Relaxed surfaces of Pt2Te (P63/mmc)

Miller indices refer to the conventional cell with roughly a = 4.0 Å, c = 8.8 Å. A slab's termination, or an adsorbate's site, needn't be the most stable one. Unless it was free, the lattice is the bulk crystal's, which may come from another functional.

A (0001) slab (8 Pt and 4 Te atoms), relaxed in RPBE:
12
Lattice="3.9824 0 0 0 6.8977 0 0 0 23.1661" pbc="T T F"
Te 0 6.869 7.446
Pt 1.991 1.128 8.643
Pt 0 4.645 8.767
Pt 0 2.311 10.02
Pt 1.991 5.767 10.177
Te 1.991 3.421 11.479
Te 0 6.869 11.687
Pt 0 2.318 12.989
Pt 1.991 5.76 13.146
Pt 1.991 1.196 14.399
Pt 0 4.577 14.523
Te 1.991 3.42 15.72

A (0001) slab with H added as an adsorbate (1 H, 16 Pt and 8 Te atoms), relaxed in RPBE with the first 14 atoms held:
25
Lattice="3.9824 6.8977 0 -3.9824 6.8977 0 0 0 23.1661" pbc="T T F"
Te 0 6.869 6.196
Te 0 13.766 6.196
Pt -1.991 8.026 7.393
Pt 1.991 8.026 7.393
Pt 0 4.645 7.517
Pt 0 11.543 7.517
Pt 0 2.311 8.77
Pt 0 9.208 8.77
Pt -1.991 5.767 8.927
Pt 1.991 5.767 8.927
Te -1.991 10.318 10.229
Te 1.991 10.318 10.229
Te 0 6.869 10.437
Te 0 13.767 10.437
Pt -0.013 2.289 11.732
Pt 0.011 9.187 11.732
Pt -1.986 5.691 11.876
Pt 1.99 5.711 11.894
Pt 1.991 8.046 13.148
Pt -1.991 8.139 13.221
Pt 0.008 4.517 13.292
Pt -0.006 11.419 13.29
H -1.992 6.387 13.422
Te 1.991 10.228 14.517
Te -1.99 10.332 14.552

A (0001) slab with H added as an adsorbate (1 H, 16 Pt and 8 Te atoms), relaxed in RPBE with the first 14 atoms held:
25
Lattice="3.9824 6.8977 0 -3.9824 6.8977 0 0 0 23.1661" pbc="T T F"
Te 0 6.869 6.196
Te 0 13.766 6.196
Pt -1.991 8.026 7.393
Pt 1.991 8.026 7.393
Pt 0 4.645 7.517
Pt 0 11.543 7.517
Pt 0 2.311 8.77
Pt 0 9.208 8.77
Pt -1.991 5.767 8.927
Pt 1.991 5.767 8.927
Te -1.991 10.318 10.229
Te 1.991 10.318 10.229
Te 0 6.869 10.437
Te 0 13.767 10.437
Pt -0.034 2.3 11.739
Pt -0.045 9.177 11.768
Pt -2.026 5.709 11.882
Pt 1.97 5.726 11.894
Pt 1.945 8.062 13.147
Pt -0.03 4.555 13.277
Pt -2.11 8.004 13.261
Pt -0.043 11.414 13.276
H -3.205 7.369 14.197
Te 1.947 3.399 14.501
Te 1.967 10.278 14.48
